Relaxed structures: Pm-3m CoGa(110) on R3m InGaZnO4(11-20)

9 cells of CoGa(110) on 2 of InGaZnO4(11-20), with [1-13] along [2-201]; the film is strained by +0.6% and −4.5% in the plane and +1.2% along its normal. The learned potential PET-MAD placed the film on the substrate, for up to three pairs of terminations. DFT then relaxed up to 6 Å on each side of the interface, with the rest of the substrate held and the rest of the film rigid, and the same atoms of each slab alone.

The interface (54 Co, 76 Ga, 22 In, 88 O and 22 Zn atoms), relaxed in r2SCAN+rVV10:
262
Lattice="-3.822 8.5737 0 -11.4659 0 0 0 0 43.2" pbc="T T F"
O -13.31 4.18 6.952
O -7.577 4.18 6.952
O -13.363 7.833 6.982
O -7.63 7.833 6.982
O -11.153 2.14 7.062
O -5.42 2.14 7.062
O -9.683 5.733 7.095
O -3.95 5.733 7.095
In -9.531 3.436 7.21
In -3.798 3.436 7.21
Ga -13.57 6.018 7.223
Ga -7.837 6.018 7.223
Zn -11.1 0.28 7.321
Zn -5.367 0.28 7.321
O -8.553 2 8.622
O -2.82 2 8.622
In -12.398 3.05 8.623
In -6.665 3.05 8.623
O -10.439 8.067 8.59
O -4.706 8.067 8.59
Zn -12.371 8.566 8.604
Zn -6.638 8.566 8.604
Ga -10.542 6.088 8.704
Ga -4.809 6.088 8.704
O -12.428 6.097 8.767
O -6.695 6.097 8.767
O -10.586 4.138 8.936
O -4.853 4.138 8.936
O -7.678 4.095 10.346
O -1.945 4.095 10.346
O -13.33 8.072 10.316
O -7.597 8.072 10.316
O -11.488 1.94 10.352
O -5.755 1.94 10.352
In -9.554 2.963 10.379
In -3.821 2.963 10.379
Ga -13.383 6.053 10.384
Ga -7.65 6.053 10.384
O -9.55 6.177 10.361
O -3.817 6.177 10.361
Zn -15.267 8.552 10.373
Zn -9.534 8.552 10.373
Zn -8.599 0.006 12.009
Zn -2.866 0.006 12.009
O -8.599 1.974 12.009
O -2.866 1.974 12.009
In -12.421 3.033 12.009
In -6.688 3.033 12.009
O -10.51 4.107 12.009
O -4.777 4.107 12.009
O -12.421 6.074 12.009
Ga -10.51 6.055 12.009
O -6.688 6.074 12.009
Ga -4.777 6.055 12.009
O -10.51 8.024 12.009
O -4.777 8.024 12.009
Zn -11.466 0.006 13.664
Zn -5.733 0.006 13.664
O -11.466 1.974 13.664
O -5.733 1.974 13.664
In -9.555 3.033 13.664
In -3.822 3.033 13.664
O -7.644 4.107 13.664
O -1.911 4.107 13.664
Ga -13.377 6.055 13.664
O -9.555 6.074 13.664
Ga -7.644 6.055 13.664
O -3.822 6.074 13.664
O -13.377 8.024 13.664
O -7.644 8.024 13.664
Zn -8.599 0.006 15.319
Zn -2.866 0.006 15.319
O -8.599 1.974 15.319
O -2.866 1.974 15.319
In -12.421 3.033 15.319
In -6.688 3.033 15.319
O -10.51 4.107 15.319
O -4.777 4.107 15.319
O -12.421 6.074 15.319
Ga -10.51 6.055 15.319
O -6.688 6.074 15.319
Ga -4.777 6.055 15.319
O -10.51 8.024 15.319
O -4.777 8.024 15.319
Zn -11.466 0.006 16.974
Zn -5.733 0.006 16.974
O -11.466 1.974 16.974
O -5.733 1.974 16.974
In -9.555 3.033 16.974
In -3.822 3.033 16.974
O -7.644 4.107 16.974
O -1.911 4.107 16.974
Ga -13.377 6.055 16.974
O -9.555 6.074 16.974
Ga -7.644 6.055 16.974
O -3.822 6.074 16.974
O -13.377 8.024 16.974
O -7.644 8.024 16.974
Zn -8.599 0.006 18.629
Zn -2.866 0.006 18.629
O -8.599 1.974 18.629
O -2.866 1.974 18.629
In -12.421 3.033 18.629
In -6.688 3.033 18.629
O -10.51 4.107 18.629
O -4.777 4.107 18.629
O -12.421 6.074 18.629
Ga -10.51 6.055 18.629
O -6.688 6.074 18.629
Ga -4.777 6.055 18.629
O -10.51 8.024 18.629
O -4.777 8.024 18.629
O -7.673 4.115 20.248
O -11.491 1.939 20.261
O -5.72 1.965 20.258
In -9.584 3.002 20.263
In -3.795 3.03 20.261
O -1.904 4.1 20.3
Ga -13.336 6.058 20.311
O -9.557 6.095 20.263
Ga -7.656 6.074 20.255
O -3.779 6.112 20.259
O -7.644 8.035 20.289
O -13.32 8.061 20.324
Zn -15.258 8.561 20.268
Zn -9.558 8.56 20.313
In -6.632 3.127 21.829
O -10.62 4.034 21.833
O -6.642 5.989 21.843
Zn -2.889 0.032 21.944
Zn -8.468 0.097 21.923
O -4.718 4.119 21.9
Ga -10.459 5.99 21.939
O -12.361 6.121 21.944
Ga -4.742 6.063 21.909
O -4.823 8.039 21.904
O -2.921 1.98 21.988
O -8.525 2.119 21.985
In -12.453 2.971 21.971
O -10.408 7.979 22.064
O -9.252 5.507 23.29
O -11.39 1.897 23.514
O -5.875 2.059 23.465
Ga -7.549 6.134 23.506
O -3.737 6.202 23.489
O -13.28 8.158 23.528
Zn -3.822 8.471 23.532
In -3.857 3.082 23.592
In -9.577 3.206 23.557
O -1.877 4.147 23.557
Ga -13.262 6.138 23.636
O -7.663 7.979 23.585
Zn -5.799 0.044 23.757
O -6.655 4.618 24.169
Ga -6.636 2.855 25.117
Ga -9.086 0.118 25.367
Ga -11.31 2.01 25.512
Ga -3.985 5.88 25.477
Ga -1.865 3.955 25.551
Ga -10.856 6.805 25.71
Ga -6.11 7.806 25.738
Ga -4.455 1.134 25.945
Co -6.314 5.395 25.948
Co -8.932 2.513 25.97
Ga -8.708 4.885 25.966
Co -8.513 7.302 26.018
Co -6.761 0.564 26.063
Co -2.128 1.596 26.121
Co -4.198 3.474 26.085
Co -11.033 4.396 26.103
Co -13.114 6.293 26.087
Co -3.811 8.262 26.125
Ga -7.846 1.577 27.902
Ga -5.317 4.426 27.912
Ga -7.403 6.334 27.927
Co -3.382 0.129 28.004
Ga -1.048 0.623 27.996
Co -10.171 1.079 27.979
Co -5.518 2.055 28.043
Ga -3.17 2.537 28.015
Co -12.301 3.001 27.968
Ga -9.962 3.439 27.968
Co -7.634 3.948 28.026
Co -2.969 4.91 28
Ga -12.088 5.372 27.995
Co -9.754 5.866 28.006
Co -5.089 6.791 27.985
Ga -14.2 7.276 27.959
Co -11.877 7.76 28.02
Ga -9.547 8.236 27.986
Ga -9.118 0.147 29.972
Co -6.786 0.624 30.016
Ga -4.447 1.093 29.991
Co -2.107 1.568 30.021
Ga -11.236 2.044 29.967
Co -8.901 2.519 30.012
Ga -6.57 3.001 29.996
Co -4.238 3.482 30.021
Ga -1.895 3.954 29.976
Co -11.02 4.426 30.008
Ga -8.689 4.904 29.984
Co -6.357 5.379 30.003
Ga -4.022 5.852 29.972
Co -13.155 6.336 30.024
Ga -10.819 6.816 29.991
Co -8.474 7.282 30.004
Ga -6.138 7.753 29.981
Co -3.807 8.232 30.012
Co -3.382 0.141 32.008
Ga -1.047 0.618 32.034
Co -10.177 1.094 32.008
Ga -7.841 1.571 32.034
Co -5.506 2.047 32.008
Ga -3.17 2.523 32.034
Co -12.3 2.999 32.008
Ga -9.965 3.476 32.034
Co -7.629 3.952 32.008
Ga -5.293 4.429 32.034
Co -2.958 4.904 32.008
Ga -12.088 5.381 32.034
Co -9.752 5.857 32.008
Ga -7.417 6.334 32.034
Co -5.081 6.81 32.008
Ga -14.211 7.287 32.034
Co -11.876 7.762 32.008
Ga -9.54 8.239 32.034
Co -6.781 0.617 34.002
Co -2.109 1.569 34.002
Co -8.904 2.522 34.002
Co -4.232 3.475 34.002
Co -11.027 4.427 34.002
Co -6.356 5.38 34.002
Co -13.15 6.333 34.002
Co -8.479 7.285 34.002
Co -3.808 8.238 34.002
Ga -9.116 0.141 34.051
Ga -4.445 1.093 34.051
Ga -11.24 2.046 34.051
Ga -6.568 2.999 34.051
Ga -1.897 3.951 34.051
Ga -8.692 4.904 34.051
Ga -4.02 5.857 34.051
Ga -10.815 6.809 34.051
Ga -6.144 7.762 34.051
Co -3.382 0.142 35.949
Co -10.177 1.095 35.949
Co -5.506 2.047 35.949
Co -12.3 3 35.949
Co -7.629 3.953 35.949
Co -2.958 4.905 35.949
Co -9.752 5.858 35.949
Co -5.081 6.811 35.949
Co -11.876 7.763 35.949
Ga -1.046 0.619 36.297
Ga -7.841 1.571 36.297
Ga -3.169 2.524 36.297
Ga -9.964 3.477 36.297
Ga -5.293 4.429 36.297
Ga -12.087 5.382 36.297
Ga -7.416 6.335 36.297
Ga -14.21 7.287 36.297
Ga -9.539 8.24 36.297

The strained slab of Pm-3m CoGa(110) alone (54 Co and 54 Ga atoms), relaxed in r2SCAN+rVV10:
108
Lattice="-3.822 8.5737 0 -11.4659 0 0 0 0 24" pbc="T T F"
Ga -9.106 0.159 6.682
Ga -4.435 1.111 6.681
Ga -11.229 2.063 6.682
Ga -6.558 3.015 6.683
Ga -1.887 3.969 6.684
Ga -8.681 4.922 6.683
Ga -4.01 5.874 6.682
Ga -10.805 6.826 6.682
Ga -6.133 7.779 6.684
Co -6.77 0.634 7.05
Co -2.099 1.587 7.05
Co -8.894 2.54 7.05
Co -4.223 3.493 7.05
Co -11.017 4.445 7.05
Co -6.345 5.397 7.05
Co -13.14 6.351 7.05
Co -8.47 7.304 7.05
Co -3.797 8.256 7.05
Ga -1.038 0.634 8.948
Ga -7.832 1.587 8.948
Ga -3.161 2.539 8.948
Ga -9.956 3.492 8.949
Ga -5.284 4.445 8.949
Ga -12.079 5.398 8.948
Ga -7.408 6.35 8.948
Ga -14.202 7.303 8.949
Ga -9.531 8.255 8.949
Co -3.373 0.158 8.995
Co -10.168 1.111 8.995
Co -5.497 2.063 8.995
Co -12.292 3.016 8.995
Co -7.62 3.968 8.995
Co -2.948 4.921 8.995
Co -9.743 5.874 8.995
Co -5.072 6.826 8.994
Co -11.867 7.779 8.995
Ga -9.106 0.158 10.973
Co -6.771 0.634 10.996
Ga -4.435 1.111 10.973
Co -2.099 1.587 10.996
Ga -11.23 2.063 10.973
Co -8.894 2.539 10.996
Ga -6.558 3.016 10.973
Co -4.223 3.492 10.996
Ga -1.887 3.969 10.973
Co -11.017 4.445 10.996
Ga -8.682 4.921 10.973
Co -6.346 5.397 10.996
Ga -4.01 5.874 10.972
Co -13.141 6.35 10.996
Ga -10.805 6.826 10.973
Co -8.469 7.303 10.996
Ga -6.134 7.779 10.972
Co -3.798 8.255 10.996
Co -3.373 0.158 12.993
Ga -1.038 0.635 13.019
Co -10.168 1.11 12.993
Ga -7.832 1.587 13.019
Co -5.497 2.063 12.993
Ga -3.161 2.54 13.019
Co -12.291 3.016 12.993
Ga -9.956 3.493 13.019
Co -7.62 3.968 12.993
Ga -5.284 4.445 13.019
Co -2.949 4.921 12.993
Ga -12.079 5.398 13.019
Co -9.743 5.873 12.993
Ga -7.408 6.35 13.019
Co -5.072 6.826 12.993
Ga -14.202 7.303 13.019
Co -11.867 7.779 12.993
Ga -9.531 8.256 13.019
Ga -9.107 0.157 15.037
Co -6.771 0.633 14.988
Ga -4.436 1.11 15.037
Co -2.1 1.586 14.988
Ga -11.231 2.062 15.037
Co -8.895 2.538 14.988
Ga -6.559 3.015 15.037
Co -4.223 3.491 14.988
Ga -1.888 3.968 15.037
Co -11.018 4.444 14.988
Ga -8.683 4.92 15.037
Co -6.347 5.396 14.988
Ga -4.011 5.873 15.037
Co -13.141 6.349 14.988
Ga -10.806 6.826 15.037
Co -8.47 7.302 14.988
Ga -6.135 7.778 15.037
Co -3.799 8.254 14.988
Co -3.373 0.159 16.934
Co -10.168 1.111 16.934
Co -5.497 2.064 16.934
Co -12.291 3.017 16.934
Co -7.62 3.969 16.934
Co -2.949 4.922 16.934
Co -9.743 5.874 16.934
Co -5.072 6.827 16.934
Co -11.867 7.78 16.934
Ga -1.037 0.635 17.283
Ga -7.832 1.588 17.283
Ga -3.16 2.541 17.283
Ga -9.955 3.493 17.283
Ga -5.283 4.446 17.283
Ga -12.078 5.398 17.283
Ga -7.407 6.351 17.283
Ga -14.201 7.304 17.283
Ga -9.53 8.256 17.283
